Relaxed structures from a DFT study of Ge on N's site in free-standing monolayer h-BN

They can include metastable forms and reference structures, such as a clean host or a free molecule. Learned potentials proposed many of the starting structures, and made any amorphous part.

A slab (B81GeN80, net moment 1 μB), relaxed in r2SCAN+rVV10:
162
Lattice="22.4948 0 0 -11.2474 19.4811 0 0 0 16" pbc="T T F"
B 9.999 -0.001 6.815
B 12.497 -0.001 6.813
N 9.999 1.443 6.802
N 12.496 1.443 6.8
B 8.752 2.166 6.834
B 11.248 2.166 6.795
B 13.743 2.166 6.831
N 8.75 3.609 6.834
N 11.248 3.609 6.796
N 13.745 3.609 6.833
B 9.999 4.332 6.815
B 12.497 4.332 6.815
N 9.998 5.776 6.829
N 12.497 5.776 6.829
B 11.248 6.498 6.835
B 0 17.314 6.835
N -2.498 18.758 6.846
N 0 18.757 6.81
N 2.499 18.758 6.843
B 7.502 0 6.891
B 14.994 0 6.887
N 7.505 1.443 6.879
N 14.99 1.443 6.876
B 7.501 4.331 6.89
B 14.994 4.331 6.888
N 7.5 5.775 6.894
N 14.995 5.775 6.893
B 6.25 6.495 6.947
B 8.749 6.497 6.864
B 13.747 6.497 6.864
B 16.245 6.495 6.947
N 6.249 7.938 6.939
N 8.749 7.941 6.88
N 11.248 7.941 6.859
N 13.747 7.941 6.88
N 16.246 7.938 6.939
B 7.499 8.661 6.912
B 9.998 8.663 6.88
B 12.497 8.663 6.88
B 14.997 8.661 6.913
N 7.499 10.105 6.925
N 9.998 10.107 6.91
N 12.497 10.107 6.91
N 14.996 10.105 6.926
B -6.248 10.824 6.944
B 6.248 10.824 6.942
B 8.748 10.828 6.93
B 11.248 10.829 6.928
B 13.747 10.828 6.932
N -3.748 12.262 6.945
N -1.249 12.259 6.944
N 1.25 12.259 6.943
N 3.749 12.262 6.942
N 6.249 12.268 6.949
B -4.998 12.987 6.947
B -2.498 12.983 6.931
B 0 12.982 6.926
B 2.499 12.983 6.929
B 4.998 12.987 6.944
N -4.999 14.431 6.946
N -2.499 14.427 6.905
N 0 14.425 6.89
N 2.5 14.427 6.902
N 5 14.431 6.943
B -1.249 15.148 6.881
B 1.25 15.148 6.88
B -3.748 15.15 6.919
B 3.749 15.15 6.915
N -3.749 16.594 6.907
N -1.249 16.592 6.852
N 1.25 16.592 6.851
N 3.749 16.594 6.903
B -2.498 17.315 6.866
B 2.499 17.315 6.863
N 17.477 1.443 7.048
B 6.261 2.167 6.955
B 16.235 2.167 6.952
N 6.254 3.609 6.955
N 16.241 3.609 6.953
N 5.002 5.773 7.019
N 17.493 5.773 7.019
N -3.748 7.931 7.025
N 3.749 7.931 7.024
B -2.497 8.648 7.042
B 2.497 8.648 7.041
B -4.997 8.656 6.973
B 4.998 8.656 6.972
N -4.998 10.1 6.958
N -2.498 10.093 6.996
N 0 10.091 7.015
N 2.498 10.093 6.994
N 4.999 10.099 6.956
B -3.747 10.818 6.966
B -1.249 10.815 6.986
B 1.249 10.815 6.985
B 3.748 10.818 6.964
N -6.249 12.268 6.952
N 8.749 12.272 6.963
N 11.248 12.274 6.972
N 13.746 12.272 6.965
B -7.498 12.992 6.973
B 7.499 12.992 6.97
B 9.998 12.995 6.995
B 12.497 12.995 6.996
N -7.499 14.436 7.006
N 7.5 14.436 7.003
B -6.248 15.154 6.987
B 6.248 15.154 6.983
N -6.248 16.598 7.011
N 6.249 16.598 7.007
B -4.996 17.317 6.959
B 4.997 17.317 6.955
N -4.995 18.759 6.96
N 4.996 18.759 6.955
B 5.009 0.002 7.061
B 17.487 0.002 7.057
N 5.018 1.444 7.051
B 5.007 4.331 7.053
B 17.489 4.331 7.051
B 3.75 6.488 7.07
B 18.745 6.488 7.071
N -1.248 7.922 7.104
N 1.248 7.922 7.103
B 0 8.647 7.077
N 9.999 14.44 7.056
N 12.496 14.44 7.057
B -8.748 15.16 7.066
B 8.748 15.16 7.063
B 11.248 15.162 7.107
N -8.747 16.604 7.14
N 8.748 16.604 7.137
B -7.493 17.321 7.108
B 7.494 17.321 7.104
B 3.787 2.168 7.222
B 18.709 2.168 7.219
N 3.766 3.61 7.199
N 18.729 3.61 7.198
N -2.502 5.764 7.177
N 2.503 5.764 7.176
B -1.248 6.478 7.195
B 1.248 6.478 7.195
N 11.248 16.608 7.215
N -7.49 18.763 7.171
N 7.491 18.763 7.167
B 2.511 4.326 7.296
B 19.984 4.325 7.295
N 0 5.746 7.291
B -9.993 17.324 7.254
B 9.993 17.324 7.252
B 2.529 0.008 7.377
B 19.967 0.008 7.373
N -9.988 18.771 7.425
N 9.988 18.771 7.423
N 2.567 1.446 7.467
N 19.928 1.446 7.464
N -1.276 3.604 7.548
N 1.277 3.604 7.549
B 0 4.308 7.494
B 11.247 19.418 7.681
B 1.425 2.196 7.901
B 21.07 2.195 7.899
Ge 0 1.503 9.205

A slab (B81GeN80, net moment 1 μB), relaxed in r2SCAN+rVV10:
162
Lattice="22.4948 0 0 -11.2474 19.4811 0 0 0 16" pbc="T T F"
Ge -0.001 1.444 6.79
B 1.471 2.293 7.84
B 21.024 2.293 7.842
B 11.247 19.225 7.838
N 2.566 1.458 8.284
N 19.93 1.458 8.286
N -1.295 3.658 8.286
N 1.296 3.658 8.285
N -9.977 18.695 8.282
N 9.977 18.695 8.283
B 0 4.343 8.367
B -8.736 19.474 8.364
B 8.736 19.474 8.366
B 3.778 2.169 8.631
B 18.717 2.169 8.633
B 2.518 4.352 8.631
B 19.978 4.352 8.633
B 9.987 17.289 8.63
B 12.508 17.289 8.628
N 3.761 3.615 8.722
N 18.734 3.614 8.724
N 0 5.766 8.657
N 11.248 16.581 8.719
N -7.504 18.763 8.654
N 7.504 18.763 8.658
B 4.996 0 8.793
B 17.499 0 8.797
N 5.009 1.444 8.815
N 17.487 1.444 8.818
N -2.504 5.78 8.817
N 2.505 5.78 8.816
B -1.248 6.491 8.795
B 1.249 6.491 8.795
N -8.743 16.586 8.812
N 8.744 16.586 8.816
B -7.5 17.318 8.792
B 7.5 17.319 8.796
B 5.001 4.33 8.911
B 17.494 4.33 8.911
N -1.248 7.931 8.922
N 1.248 7.931 8.922
B -8.746 15.149 8.948
B 11.248 15.149 8.908
N -6.252 16.599 8.92
N 6.253 16.599 8.925
N -5.004 18.761 8.921
N 5.005 18.761 8.925
B 7.494 0 9
B 15.001 0 9.003
N 7.498 1.443 9.023
N 14.997 1.443 9.025
B 6.252 2.165 8.951
B 16.243 2.165 8.952
N 6.249 3.608 8.992
N 16.246 3.608 8.992
N 4.999 5.772 8.992
N 17.496 5.772 8.992
B -3.751 6.497 8.951
B 3.751 6.496 8.951
N -3.749 7.937 9.022
N 3.749 7.937 9.024
B -2.497 8.655 9
B 0 8.655 8.952
B 2.498 8.655 9.001
N -2.498 10.099 9.049
N 0 10.098 9.02
B -1.249 10.821 9.046
B 1.249 10.821 9.048
N -7.498 14.431 9.02
N -5 14.433 9.048
N 7.498 14.431 9.025
N 9.998 14.43 8.991
N 12.498 14.43 8.989
B 8.747 15.149 8.951
B -6.25 15.155 8.998
B -3.75 15.153 9.046
B 3.751 15.153 9.05
B 6.251 15.156 9.003
N -3.752 16.597 9.019
N 3.752 16.597 9.023
B -5.001 17.318 8.95
B -2.501 17.317 9.047
B 2.502 17.317 9.049
B 5.002 17.318 8.955
N -2.502 18.76 9.05
B 9.996 -0.001 9.085
B 12.499 -0.001 9.086
N 9.997 1.442 9.108
N 12.498 1.442 9.109
B 8.748 2.164 9.087
B 11.248 2.164 9.129
B 13.748 2.164 9.088
N 8.747 3.607 9.119
N 13.748 3.607 9.119
B 7.497 4.328 9.083
B 14.998 4.328 9.083
N 7.497 5.771 9.12
N 14.998 5.771 9.119
B 6.247 6.493 9.084
B 16.248 6.493 9.082
N 6.247 7.936 9.121
N 16.248 7.936 9.118
B -4.998 8.658 9.086
B 4.998 8.658 9.089
N -4.998 10.101 9.106
N 2.498 10.098 9.051
N 4.998 10.101 9.11
B -6.248 10.823 9.127
B -3.748 10.822 9.083
B 3.748 10.822 9.086
B 6.248 10.823 9.131
N -6.248 12.267 9.106
N -3.749 12.266 9.087
N -1.249 12.265 9.071
N 1.25 12.265 9.072
N 3.749 12.266 9.091
N 6.249 12.267 9.11
N 8.748 12.267 9.12
N 11.248 12.267 9.119
N 13.747 12.267 9.117
B -7.498 12.988 9.085
B -4.999 12.989 9.083
B -2.499 12.987 9.077
B 0 12.987 9.074
B 2.5 12.987 9.08
B 4.999 12.989 9.087
B 7.498 12.988 9.089
B 9.998 12.989 9.083
B 12.497 12.989 9.081
N -2.5 14.431 9.071
N 0 14.43 9.08
N 2.501 14.431 9.073
N 5.001 14.433 9.053
B -1.25 15.152 9.074
B 1.25 15.152 9.075
N -1.25 16.596 9.071
N 1.251 16.596 9.073
B 0 17.317 9.079
N 0 18.759 9.089
N 2.503 18.76 9.052
N 11.248 3.607 9.159
B 9.997 4.328 9.159
B 12.498 4.328 9.159
N 9.997 5.771 9.186
N 12.498 5.771 9.186
B 8.747 6.493 9.17
B 11.248 6.493 9.199
B 13.748 6.493 9.168
N 8.747 7.936 9.187
N 11.248 7.937 9.21
N 13.748 7.937 9.185
B 7.497 8.658 9.161
B 9.997 8.659 9.2
B 12.498 8.659 9.199
B 14.998 8.658 9.158
N 7.498 10.102 9.161
N 9.998 10.102 9.187
N 12.498 10.102 9.185
N 14.998 10.102 9.157
B 8.748 10.824 9.161
B 11.248 10.824 9.169
B 13.748 10.824 9.158

A slab (B81GeN80, charge +1), relaxed in HSE06:
162
Lattice="22.4557 0 0 -11.2278 19.4472 0 0 0 16" pbc="T T F"
B 12.466 -0.002 6.946
N 14.966 1.438 6.943
N 4.981 14.398 6.926
N 7.48 14.403 6.948
B 3.73 15.116 6.933
B 6.226 15.113 6.908
N 3.73 16.559 6.899
N 6.224 16.556 6.866
N 8.721 16.561 6.948
B 2.48 17.28 6.927
B 4.972 17.276 6.868
B 7.463 17.265 6.881
N 2.484 18.722 6.916
N 4.974 18.72 6.865
N 7.458 18.711 6.867
B 3.726 19.443 6.902
B 6.209 19.439 6.881
B 9.975 0.001 7
N 7.494 1.445 7.023
N 9.984 1.442 6.971
N 12.475 1.44 6.95
N 17.456 1.433 6.951
N 19.937 1.407 7.044
B 8.743 2.167 6.977
B 11.23 2.164 6.96
B 13.719 2.161 6.967
B 16.205 2.158 6.99
N 6.259 3.612 7.007
N 8.746 3.607 6.954
N 11.238 3.604 6.968
N 13.731 3.601 7.013
B 7.506 4.333 6.964
B 9.993 4.328 6.961
B 12.483 4.325 7.007
N 5.01 5.776 7.018
N 7.501 5.772 6.953
N 9.994 5.769 6.974
N 12.487 5.765 7.046
B 6.258 6.496 6.973
B 8.749 6.492 6.965
B 11.24 6.489 7.023
N 3.752 7.93 7.049
N 6.249 7.933 6.97
N 8.745 7.932 6.98
B 5 8.65 7.001
B 7.498 8.651 6.974
B 9.992 8.65 7.027
N 4.993 10.087 6.995
N 7.493 10.091 6.983
B 3.741 10.8 7.025
B 6.241 10.805 6.979
B 8.74 10.809 7.017
N 3.736 12.239 7
N 6.237 12.245 6.967
N 8.736 12.251 7.021
B 2.486 12.957 7.026
B 4.984 12.958 6.962
B 7.483 12.961 6.977
N 2.484 14.398 6.988
B 1.235 15.119 7.017
B 8.724 15.116 6.991
N 1.235 16.561 6.98
B -0.012 17.283 7.01
N -0.008 18.724 6.979
N 9.939 18.722 7.038
B 8.677 19.415 6.962
B 7.483 0.006 7.082
B 18.684 2.15 7.062
B 6.261 2.174 7.052
N 16.228 3.594 7.085
B 5.025 4.342 7.066
B 14.975 4.32 7.081
N 14.981 5.758 7.147
B 3.766 6.497 7.072
B 13.731 6.484 7.118
N 11.239 7.929 7.056
B 2.5 8.64 7.111
B 12.484 8.648 7.126
N 2.493 10.077 7.087
N 9.989 10.092 7.051
B 1.244 10.796 7.132
B 11.233 10.81 7.119
N 1.24 12.236 7.096
N 11.229 12.256 7.146
B -0.008 12.958 7.13
B 9.981 12.969 7.083
N -0.011 14.399 7.089
N 9.979 14.417 7.084
B -1.258 15.122 7.121
N -1.26 16.564 7.078
B -2.505 17.288 7.107
B 9.956 17.266 7.056
N -2.503 18.729 7.058
B 4.991 0.019 7.23
N 5.012 1.455 7.154
N 3.784 3.626 7.208
N 18.731 3.572 7.232
B 17.47 4.31 7.196
N 2.519 5.775 7.176
B 16.225 6.475 7.23
N 1.252 7.909 7.204
N 13.732 7.924 7.163
B 0.004 8.63 7.25
B 14.976 8.642 7.232
N -0.002 10.069 7.211
N 12.481 10.091 7.162
B -1.25 10.794 7.241
B 13.725 10.81 7.23
N -1.255 12.236 7.205
B -2.502 12.961 7.231
B 12.473 12.975 7.225
N -2.507 14.404 7.195
B -3.753 15.129 7.225
B 11.22 15.135 7.191
N -3.757 16.572 7.187
N 11.211 16.595 7.226
B -5.001 17.296 7.224
N -5.001 18.738 7.175
B 3.8 2.195 7.282
B 2.553 4.355 7.294
N 17.478 5.742 7.272
B 1.265 6.475 7.255
B 18.727 6.454 7.339
N -3.732 7.896 7.339
N -1.24 7.893 7.323
N 16.226 7.914 7.268
B -4.983 8.631 7.31
B -2.489 8.625 7.326
N -4.989 10.074 7.314
N -2.495 10.067 7.298
N 14.973 10.085 7.262
B -6.237 10.804 7.298
B -3.743 10.797 7.303
N -3.749 12.241 7.284
N -6.245 12.251 7.309
N 13.719 12.256 7.263
B -7.492 12.977 7.302
B -4.997 12.968 7.297
N -7.504 14.428 7.326
N -5.004 14.414 7.284
N 12.465 14.426 7.265
B -6.25 15.14 7.309
B 13.705 15.151 7.328
N -6.26 16.588 7.301
B 21.124 2.064 7.371
B 19.978 4.271 7.389
N -2.472 5.709 7.398
N 0.017 5.725 7.373
B -1.233 6.455 7.37
N -8.767 16.613 7.385
B -7.502 17.312 7.351
B 12.44 17.326 7.381
N -7.509 18.76 7.352
B 11.1 19.421 7.37
B 2.504 0.06 7.49
N -1.191 3.491 7.505
B 0.057 4.299 7.504
N -10.048 18.831 7.499
N 2.569 1.49 7.561
N 1.328 3.64 7.573
B 1.445 2.272 7.944
Ge -0.011 1.418 9.135

A slab (B81GeN80, charge +1, net moment 2 μB), relaxed in HSE06:
162
Lattice="22.4557 0 0 -11.2278 19.4472 0 0 0 16" pbc="T T F"
B 9.981 0.001 6.937
B 12.474 0.001 6.936
N 9.981 1.441 6.933
N 12.475 1.441 6.932
B 8.737 2.163 6.943
B 11.228 2.163 6.926
B 13.719 2.163 6.942
N 8.734 3.602 6.932
N 11.228 3.602 6.917
N 13.722 3.602 6.933
B 7.491 4.325 6.947
B 9.982 4.324 6.916
B 12.474 4.324 6.917
B 14.965 4.325 6.948
N 7.486 5.763 6.929
N 9.981 5.763 6.905
N 12.475 5.763 6.906
N 14.969 5.763 6.932
B 6.243 6.486 6.94
B 8.736 6.484 6.908
B 11.228 6.484 6.899
B 13.72 6.484 6.911
B 16.213 6.486 6.944
N 6.239 7.923 6.918
N 8.733 7.923 6.897
N 11.228 7.923 6.892
N 13.722 7.923 6.901
N 16.217 7.923 6.924
B -4.994 8.645 6.931
B 4.994 8.645 6.924
B 7.488 8.644 6.901
B 9.981 8.643 6.891
B 12.475 8.643 6.894
B 14.968 8.644 6.907
N -4.991 10.083 6.918
N -2.495 10.082 6.935
N 0 10.081 6.942
N 2.496 10.082 6.929
N 4.991 10.083 6.909
N 7.486 10.083 6.896
N 9.981 10.083 6.892
N 12.475 10.083 6.894
N 14.97 10.083 6.903
B -6.239 10.803 6.911
B -3.744 10.804 6.923
B -1.248 10.805 6.932
B 1.248 10.804 6.929
B 3.744 10.804 6.915
B 6.239 10.803 6.902
B 8.734 10.802 6.897
B 11.228 10.801 6.898
B 13.722 10.802 6.902
N -6.238 12.244 6.916
N -3.743 12.244 6.92
N -1.248 12.243 6.922
N 1.248 12.243 6.919
N 3.743 12.244 6.911
N 6.238 12.244 6.907
N 8.733 12.244 6.91
N 11.228 12.244 6.915
N 13.723 12.244 6.915
B -7.485 12.961 6.926
B -4.99 12.963 6.923
B -2.495 12.965 6.922
B 0 12.965 6.92
B 2.495 12.965 6.916
B 4.991 12.963 6.914
B 7.485 12.961 6.918
B 9.98 12.959 6.928
B 12.476 12.959 6.931
N -4.991 14.406 6.938
N -2.496 14.405 6.927
N 0 14.405 6.921
N 2.496 14.405 6.921
N 4.992 14.406 6.929
N 7.486 14.404 6.947
B -3.742 15.125 6.939
B -1.247 15.126 6.927
B 1.248 15.126 6.924
B 3.742 15.125 6.932
N -1.248 16.567 6.933
N 1.248 16.567 6.93
N 3.745 16.567 6.948
B -2.494 17.287 6.945
B 0 17.287 6.931
B 2.494 17.287 6.941
N -2.496 18.728 6.949
N 0 18.728 6.933
N 2.496 18.728 6.946
B 7.489 0.001 6.973
B 14.967 0.001 6.97
N 7.486 1.442 6.969
N 14.97 1.442 6.968
B 6.248 2.164 7.003
B 16.208 2.165 7.003
N 6.239 3.603 6.988
N 16.216 3.603 6.989
B 5.002 4.328 7.021
B 17.454 4.328 7.024
N 4.992 5.763 6.981
N 17.464 5.763 6.985
B 3.751 6.489 6.992
B 18.705 6.489 6.997
N -3.744 7.923 6.958
N -1.248 7.92 6.992
N 1.248 7.92 6.99
N 3.744 7.923 6.952
B -2.498 8.646 6.96
B 0 8.646 6.974
B 2.498 8.645 6.955
N -7.486 14.404 6.954
N 9.981 14.404 6.969
N 12.475 14.404 6.972
B -6.237 15.122 6.962
B 6.237 15.122 6.954
B 8.731 15.116 6.985
B 11.228 15.113 7.009
B 13.725 15.116 6.989
N -6.24 16.567 6.997
N -3.744 16.567 6.954
N 6.24 16.567 6.991
B -4.988 17.285 6.985
B 4.988 17.285 6.98
N -4.992 18.728 7.003
N 4.992 18.728 7
B 4.999 0 7.061
B 17.457 0 7.06
N 4.994 1.442 7.064
N 17.462 1.442 7.064
B 3.769 2.169 7.146
B 18.687 2.169 7.148
N 3.746 3.603 7.11
N 18.709 3.604 7.112
B 2.516 4.34 7.143
B 19.94 4.34 7.145
N -2.498 5.764 7.059
N 0 5.76 7.112
N 2.498 5.764 7.056
B -1.252 6.49 7.054
B 1.252 6.49 7.052
N -8.732 16.563 7.054
N 8.732 16.563 7.051
N 11.228 16.562 7.101
B -7.481 17.279 7.056
B 7.481 17.279 7.052
B 9.975 17.26 7.138
B 12.481 17.26 7.139
N -7.487 18.728 7.116
N 7.487 18.728 7.115
B 0 4.344 7.246
B -8.713 19.436 7.247
B 8.713 19.436 7.248
N 2.508 1.438 7.295
N 19.948 1.438 7.296
N -1.252 3.613 7.294
N 1.252 3.613 7.293
N -9.972 18.717 7.291
N 9.972 18.717 7.292
B 1.362 2.227 7.523
B 21.094 2.227 7.524
B 11.228 19.315 7.521
Ge 0.001 1.44 9.109

A slab (B81GeN80, charge +1), relaxed in HSE06:
162
Lattice="22.4557 0 0 -11.2278 19.4472 0 0 0 16" pbc="T T F"
N 7.491 1.437 6.938
N 9.982 1.439 6.933
N 12.473 1.441 6.941
B 11.226 2.163 6.935
B 13.713 2.166 6.942
N 11.219 3.604 6.942
N 13.71 3.606 6.915
B 12.463 4.328 6.928
B 14.951 4.332 6.921
N 12.463 5.768 6.942
N 14.955 5.771 6.91
B 13.708 6.491 6.929
B 16.199 6.495 6.928
N 13.711 7.931 6.949
N 16.207 7.932 6.928
B 14.959 8.651 6.941
N -6.236 12.244 6.949
B -4.983 12.957 6.942
N -4.98 14.398 6.916
B -6.225 15.112 6.909
B -3.729 15.116 6.92
N -6.223 16.555 6.874
N -3.729 16.558 6.892
B -7.462 17.265 6.895
B -4.971 17.275 6.87
B -2.48 17.279 6.915
N -7.456 18.71 6.883
N -4.973 18.719 6.868
N -2.483 18.722 6.906
B -6.207 19.438 6.89
B -3.725 19.443 6.898
B -1.237 19.445 6.929
B 12.481 0 6.972
N 5.001 1.432 6.956
N 14.962 1.444 6.986
B 6.252 2.157 6.988
B 8.738 2.161 6.954
B 16.196 2.173 7.013
N 8.726 3.601 6.999
N 16.198 3.611 6.962
B 9.974 4.325 6.986
B 17.432 4.341 7.02
N 9.97 5.765 7.025
N 17.447 5.775 6.969
B 11.217 6.488 6.998
B 18.691 6.496 7.023
N -3.75 7.929 7.002
N 11.218 7.929 7.035
B 12.465 8.65 7.005
B 17.456 8.649 6.958
N -4.992 10.086 6.958
N -2.492 10.076 7.044
N 12.468 10.091 7.037
N 14.964 10.09 6.958
B -3.74 10.799 6.989
B 13.717 10.808 7.002
B 16.215 10.804 6.952
N -3.735 12.238 6.971
N 13.72 12.251 7.016
B -7.483 12.96 6.971
B -2.485 12.956 6.997
N -7.479 14.402 6.952
N -2.483 14.397 6.965
B -8.723 15.115 7.002
B -1.234 15.118 6.993
N -8.719 16.56 6.966
N -1.235 16.56 6.96
B 0.013 17.282 6.988
N 0.009 18.724 6.957
N 2.504 18.728 7.029
B -8.675 19.414 6.976
B 14.973 0.005 7.051
N 2.521 1.406 7.051
N 17.444 1.454 7.122
B 3.773 2.149 7.065
N 6.229 3.593 7.079
B 7.482 4.32 7.069
N -2.517 5.774 7.13
N 7.476 5.757 7.132
B 8.725 6.483 7.1
N 8.725 7.923 7.146
B -2.498 8.639 7.066
B 9.973 8.647 7.111
B -1.242 10.795 7.093
B 11.223 10.81 7.112
N -1.239 12.235 7.061
N 11.227 12.255 7.147
B 0.01 12.957 7.098
B 12.475 12.969 7.086
N 0.012 14.398 7.061
N 12.478 14.417 7.095
B 1.259 15.121 7.094
N 1.261 16.563 7.052
B -9.955 17.266 7.074
B 2.506 17.287 7.081
N -9.938 18.722 7.055
N 5.002 18.737 7.149
B 17.465 0.018 7.205
N 3.726 3.572 7.229
N 18.672 3.625 7.167
B 4.987 4.309 7.189
B -1.264 6.474 7.214
B 6.231 6.474 7.215
N -1.251 7.908 7.161
B -0.003 8.629 7.211
B 7.48 8.642 7.217
N 0.003 10.068 7.172
N 7.484 10.084 7.25
N 9.976 10.09 7.153
B 1.251 10.793 7.207
B 8.732 10.809 7.223
N 1.256 12.235 7.172
B 2.503 12.96 7.203
B 9.984 12.974 7.228
N 2.508 14.403 7.169
B 3.754 15.128 7.202
B 11.237 15.135 7.203
N 3.758 16.571 7.163
N 11.245 16.595 7.239
B 5.001 17.296 7.202
B 18.656 2.194 7.25
B 19.903 4.354 7.254
N -0.017 5.725 7.342
N 4.978 5.742 7.259
B 1.234 6.455 7.343
B 3.73 6.454 7.322
N 1.241 7.893 7.291
N 3.733 7.895 7.316
N 6.231 7.913 7.251
B 2.49 8.625 7.297
B 4.984 8.63 7.29
N 2.495 10.067 7.268
N 4.989 10.074 7.294
B 3.744 10.796 7.279
B 6.238 10.804 7.284
N 3.75 12.24 7.261
N 6.246 12.25 7.297
N 8.738 12.255 7.261
B 4.997 12.968 7.279
B 7.493 12.977 7.297
N 5.005 14.414 7.267
N 7.504 14.428 7.322
N 9.992 14.425 7.272
B 6.251 15.139 7.297
B 8.751 15.151 7.33
N 6.26 16.587 7.287
B 7.502 17.312 7.341
N 7.509 18.76 7.337
B 1.333 2.064 7.374
B 2.479 4.271 7.381
N 2.472 5.709 7.381
N 8.767 16.612 7.385
B 10.016 17.326 7.386
B -11.102 19.422 7.374
B 19.95 0.061 7.478
N 19.885 1.491 7.541
N 1.191 3.492 7.498
N -1.329 3.641 7.542
B -0.058 4.3 7.48
N 10.046 18.831 7.498
B 21.007 2.276 7.924
Ge 0.007 1.441 9.132

A slab (B81GeN80, net moment 1 μB), relaxed in HSE06:
162
Lattice="22.4557 0 0 -11.2278 19.4472 0 0 0 16" pbc="T T F"
B 9.982 -0.001 6.848
B 12.474 -0.001 6.85
N 9.982 1.44 6.837
N 12.473 1.44 6.84
B 11.228 2.162 6.833
N 8.735 3.603 6.85
N 11.228 3.603 6.83
B 9.981 4.324 6.838
B 12.474 4.324 6.841
N 9.981 5.765 6.842
N 12.475 5.765 6.846
B 11.228 6.486 6.846
N 0 18.724 6.846
B 7.489 -0.001 6.901
B 14.966 0 6.905
N 7.493 1.44 6.887
N 14.963 1.44 6.894
B 6.251 2.163 6.943
B 8.738 2.162 6.855
B 13.718 2.162 6.86
N 6.244 3.603 6.936
N 13.72 3.603 6.856
N 16.212 3.603 6.945
B 7.489 4.324 6.884
B 14.967 4.324 6.892
N 7.487 5.764 6.88
N 14.968 5.764 6.888
B 6.239 6.483 6.914
B 8.734 6.486 6.86
B 13.722 6.486 6.866
B 16.217 6.483 6.922
N 6.238 7.924 6.902
N 8.733 7.927 6.867
N 11.228 7.928 6.859
N 13.722 7.927 6.872
N 16.217 7.924 6.908
B -4.989 8.64 6.928
B 4.989 8.64 6.923
B 7.485 8.646 6.885
B 9.981 8.648 6.87
B 12.475 8.648 6.873
B 14.97 8.646 6.89
N -4.99 10.082 6.914
N -2.494 10.075 6.939
N 2.494 10.075 6.938
N 4.99 10.082 6.911
N 7.486 10.087 6.894
N 9.981 10.09 6.892
N 12.475 10.089 6.894
N 14.97 10.087 6.899
B -6.237 10.805 6.909
B -3.741 10.799 6.919
B -1.247 10.795 6.933
B 1.247 10.796 6.933
B 3.741 10.799 6.917
B 6.237 10.805 6.905
B 8.733 10.809 6.905
B 11.228 10.81 6.909
B 13.723 10.809 6.908
N -6.238 12.246 6.919
N -3.742 12.241 6.907
N -1.247 12.237 6.906
N 1.247 12.237 6.906
N 3.742 12.241 6.907
N 6.238 12.246 6.917
N 8.734 12.251 6.936
N 11.228 12.252 6.948
N 13.722 12.251 6.938
B -7.485 12.969 6.944
B -4.989 12.964 6.916
B -2.494 12.96 6.901
B 0 12.958 6.897
B 2.494 12.96 6.901
B 4.989 12.964 6.915
B 7.486 12.969 6.942
N -4.99 14.405 6.925
N -2.495 14.401 6.891
N 0 14.4 6.881
N 2.495 14.401 6.891
N 4.991 14.405 6.924
B -3.742 15.123 6.908
B -1.247 15.121 6.879
B 1.247 15.121 6.879
B 3.742 15.123 6.908
N -3.742 16.564 6.908
N -1.247 16.562 6.868
N 1.247 16.562 6.868
N 3.742 16.564 6.909
B -2.494 17.284 6.88
B 0 17.283 6.859
B 2.494 17.284 6.882
N -2.493 18.725 6.869
N 2.493 18.725 6.871
B 5 0.002 7.043
B 17.456 0.002 7.048
N 5.01 1.44 7.027
N 17.446 1.441 7.034
B 16.205 2.163 6.951
B 4.997 4.323 7.013
B 17.458 4.323 7.021
N 4.993 5.762 6.973
N 17.462 5.762 6.981
B 3.743 6.477 7.011
B 18.713 6.477 7.017
N -3.742 7.917 6.968
N -1.246 7.907 7.033
N 1.246 7.907 7.032
N 3.742 7.917 6.964
B -2.492 8.633 6.979
B 0 8.631 7.009
B 2.492 8.633 6.977
N 0 10.073 6.955
B 9.981 12.973 6.968
B 12.475 12.973 6.969
N -7.487 14.411 6.979
N 7.487 14.411 6.977
N 9.981 14.415 7.026
N 12.474 14.415 7.027
B -8.733 15.133 7.036
B -6.237 15.128 6.965
B 6.237 15.128 6.964
B 8.733 15.133 7.035
N -6.237 16.569 6.994
N 6.237 16.569 6.995
B -4.987 17.286 6.953
B 4.988 17.286 6.955
N -4.986 18.726 6.956
N 4.986 18.726 6.96
N 3.758 3.604 7.148
N -2.498 5.754 7.113
N 2.498 5.754 7.109
B -1.245 6.466 7.125
B 1.246 6.466 7.124
B 11.228 15.136 7.075
N -8.732 16.575 7.109
N 8.733 16.575 7.109
B -7.481 17.291 7.083
B 7.481 17.291 7.084
N -7.478 18.731 7.144
N 7.478 18.731 7.148
B 3.78 2.165 7.181
B 18.676 2.165 7.188
N 18.697 3.604 7.156
B 2.505 4.318 7.235
B 19.951 4.318 7.239
N 0 5.736 7.22
N 11.228 16.58 7.179
B -9.976 17.294 7.218
B 9.976 17.294 7.219
B 2.523 0.009 7.341
B 19.933 0.009 7.345
N 2.562 1.445 7.425
N 19.894 1.445 7.43
B 0 4.3 7.43
N -9.971 18.738 7.389
N 9.972 18.738 7.39
N -1.274 3.599 7.491
N 1.274 3.599 7.489
B 11.228 19.385 7.642
B 1.422 2.196 7.85
B 21.035 2.196 7.852
Ge 0.002 1.513 9.17
